Relaxed surfaces of Pd2AlAu (P4/nmm)

Miller indices refer to the conventional cell with roughly a = 2.9 Å, c = 14.2 Å. A slab's termination, or an adsorbate's site, needn't be the most stable one. Unless it was free, the lattice is the bulk crystal's, which may come from another functional.

A (001) slab (2 Al, 2 Au and 4 Pd atoms), relaxed in r2SCAN:
8
Lattice="2.9366 0 0 0 2.9366 0 0 0 26.2829" pbc="T T F"
Au 2.202 2.202 7.2
Pd 0.734 0.734 9.166
Al 2.202 2.202 10.672
Pd 0.734 0.734 12.143
Pd 2.202 2.202 14.14
Al 0.734 0.734 15.611
Pd 2.202 2.202 17.117
Au 0.734 0.734 19.083
